Relaxed structures from a DFT study of CH2CHCH2 adsorbed on Al/Ir-terminated IrAl(110)

They can include metastable forms and reference structures, such as a clean host or a free molecule. Learned potentials proposed many of the starting structures, and made any amorphous part.

A slab (Al32C3H5Ir32), relaxed in rev-vdW-DF2 with the first 32 atoms held:
72
Lattice="10.4141 0 0 -3.4714 9.8185 0 0 0 22.5" pbc="T T F"
Ir 0.868 1.227 6
Al 3.471 1.227 6
Ir 6.075 1.227 6
Al 8.678 1.227 6
Al 0 3.682 6
Ir 2.603 3.682 6
Al 5.207 3.682 6
Ir 7.81 3.682 6
Ir -0.868 6.136 6
Al 1.736 6.136 6
Ir 4.339 6.136 6
Al 6.943 6.136 6
Al -1.736 8.591 6
Ir 0.868 8.591 6
Al 3.471 8.591 6
Ir 6.075 8.591 6
Al 0 0 8.126
Ir 2.603 0 8.126
Al 5.207 0 8.126
Ir 7.81 0 8.126
Ir -0.868 2.455 8.126
Al 1.736 2.455 8.126
Ir 4.339 2.455 8.126
Al 6.943 2.455 8.126
Al -1.736 4.909 8.126
Ir 0.868 4.909 8.126
Al 3.471 4.909 8.126
Ir 6.075 4.909 8.126
Ir -2.603 7.364 8.126
Al 0 7.364 8.126
Ir 2.603 7.364 8.126
Al 5.207 7.364 8.126
Ir 0.908 1.208 10.222
Ir 6.071 1.227 10.197
Ir 2.607 3.679 10.197
Ir 7.808 3.683 10.197
Ir 4.344 6.134 10.197
Ir -0.899 6.152 10.204
Ir 0.831 8.618 10.222
Ir 6.103 8.566 10.202
Al 3.482 1.235 10.316
Al 8.678 1.228 10.278
Al 0 3.684 10.259
Al 5.209 3.683 10.261
Al 1.739 6.135 10.278
Al 6.932 6.121 10.306
Al -1.736 8.594 10.314
Al 3.475 8.59 10.257
Ir -0.848 2.474 12.271
Ir 4.374 2.499 12.29
Ir 0.853 4.89 12.273
Ir 6.054 4.871 12.294
Ir 2.629 7.387 12.271
Ir 4.326 9.794 12.27
Al 10.345 0.032 12.4
Al 0.071 7.316 12.396
Ir -2.586 7.401 12.411
Al 5.224 0.026 12.484
Al 6.976 2.435 12.538
Al 1.757 2.472 12.479
Al 3.449 4.931 12.537
Al 8.66 4.907 12.498
Al 5.219 7.342 12.511
Ir -0.872 9.795 12.48
C -2.209 7.775 14.521
C -1.061 8.716 14.526
C 2.263 0.311 14.639
H -0.088 8.29 14.809
H 1.275 0.699 14.911
H 3.092 0.891 15.049
H -1.976 6.832 15.03
H 7.308 8.221 14.974

A slab (Al32C3H5Ir32), relaxed in rev-vdW-DF2 with the first 32 atoms held:
72
Lattice="10.4141 0 0 -3.4714 9.8185 0 0 0 22.5" pbc="T T F"
Ir 0.868 1.227 6
Al 3.471 1.227 6
Ir 6.075 1.227 6
Al 8.678 1.227 6
Al 0 3.682 6
Ir 2.603 3.682 6
Al 5.207 3.682 6
Ir 7.81 3.682 6
Ir -0.868 6.136 6
Al 1.736 6.136 6
Ir 4.339 6.136 6
Al 6.943 6.136 6
Al -1.736 8.591 6
Ir 0.868 8.591 6
Al 3.471 8.591 6
Ir 6.075 8.591 6
Al 0 0 8.126
Ir 2.603 0 8.126
Al 5.207 0 8.126
Ir 7.81 0 8.126
Ir -0.868 2.455 8.126
Al 1.736 2.455 8.126
Ir 4.339 2.455 8.126
Al 6.943 2.455 8.126
Al -1.736 4.909 8.126
Ir 0.868 4.909 8.126
Al 3.471 4.909 8.126
Ir 6.075 4.909 8.126
Ir -2.603 7.364 8.126
Al 0 7.364 8.126
Ir 2.603 7.364 8.126
Al 5.207 7.364 8.126
Ir 6.103 1.202 10.202
Ir 0.831 1.255 10.222
Ir 2.599 3.682 10.197
Ir 7.85 3.664 10.222
Ir -0.864 6.133 10.197
Ir 4.337 6.138 10.197
Ir 0.872 8.589 10.197
Ir 6.043 8.607 10.204
Al 3.474 1.227 10.257
Al 8.678 1.23 10.314
Al 0.011 3.69 10.316
Al 5.206 3.682 10.277
Al 1.738 6.138 10.261
Al 6.942 6.139 10.258
Al -1.733 8.59 10.278
Al 3.461 8.576 10.306
Ir 2.629 0.023 12.271
Ir 4.326 2.43 12.27
Ir 6.094 4.929 12.271
Ir 0.903 4.954 12.29
Ir 2.582 7.326 12.294
Ir 7.795 7.345 12.273
Ir 7.829 0.039 12.412
Al 6.873 2.487 12.399
Al -3.401 9.771 12.396
Ir 9.541 2.431 12.48
Al 1.753 2.481 12.485
Al -1.715 4.927 12.477
Al 3.505 4.89 12.538
Al -0.023 7.386 12.537
Al 5.189 7.362 12.499
Al 1.748 9.797 12.512
C 8.211 0.413 14.521
C 9.352 1.365 14.528
C 9.19 2.777 14.634
H -0.087 0.95 14.818
H 8.196 3.156 14.899
H 7.311 0.851 14.976
H -0.403 3.368 15.046
H 4.982 9.291 15.029

A slab (Al32C3H5Ir32), relaxed in rev-vdW-DF2 with the first 32 atoms held:
72
Lattice="10.4141 0 0 -3.4714 9.8185 0 0 0 22.5" pbc="T T F"
Ir 0.868 1.227 6
Al 3.471 1.227 6
Ir 6.075 1.227 6
Al 8.678 1.227 6
Al 0 3.682 6
Ir 2.603 3.682 6
Al 5.207 3.682 6
Ir 7.81 3.682 6
Ir -0.868 6.136 6
Al 1.736 6.136 6
Ir 4.339 6.136 6
Al 6.943 6.136 6
Al -1.736 8.591 6
Ir 0.868 8.591 6
Al 3.471 8.591 6
Ir 6.075 8.591 6
Al 0 0 8.126
Ir 2.603 0 8.126
Al 5.207 0 8.126
Ir 7.81 0 8.126
Ir -0.868 2.455 8.126
Al 1.736 2.455 8.126
Ir 4.339 2.455 8.126
Al 6.943 2.455 8.126
Al -1.736 4.909 8.126
Ir 0.868 4.909 8.126
Al 3.471 4.909 8.126
Ir 6.075 4.909 8.126
Ir -2.603 7.364 8.126
Al 0 7.364 8.126
Ir 2.603 7.364 8.126
Al 5.207 7.364 8.126
Ir 0.897 1.202 10.213
Ir 6.076 1.229 10.207
Ir 7.856 3.647 10.23
Ir 2.615 3.697 10.18
Ir -0.866 6.135 10.197
Ir 4.34 6.137 10.194
Ir 0.811 8.636 10.243
Ir 6.062 8.574 10.182
Al 3.477 1.243 10.314
Al 8.687 1.229 10.312
Al 0.008 3.68 10.292
Al 5.229 3.688 10.262
Al 6.941 6.107 10.257
Al 1.74 6.166 10.259
Al -1.75 8.572 10.289
Al 3.454 8.591 10.264
Ir 4.377 2.517 12.285
Al 1.792 2.566 12.35
Ir 6.086 4.896 12.28
Ir 0.898 4.977 12.26
Ir 7.786 7.289 12.263
Ir 2.592 7.39 12.276
Al 6.864 9.742 12.331
Ir 4.311 9.78 12.286
Ir 2.536 0.026 12.45
Ir -0.782 2.47 12.378
Al 5.191 0.02 12.504
Al 6.993 2.452 12.535
Al -1.723 4.878 12.54
Al -0.012 7.379 12.498
Al 3.497 4.964 12.555
Al 5.18 7.324 12.552
C 1.172 0.525 14.24
C 0.472 1.871 14.217
H -2.978 9.508 14.495
C 2.537 0.273 14.617
H 1.167 2.662 14.566
H 3.145 1.123 14.936
H -0.364 1.885 14.93
H -0.72 9.161 15.147
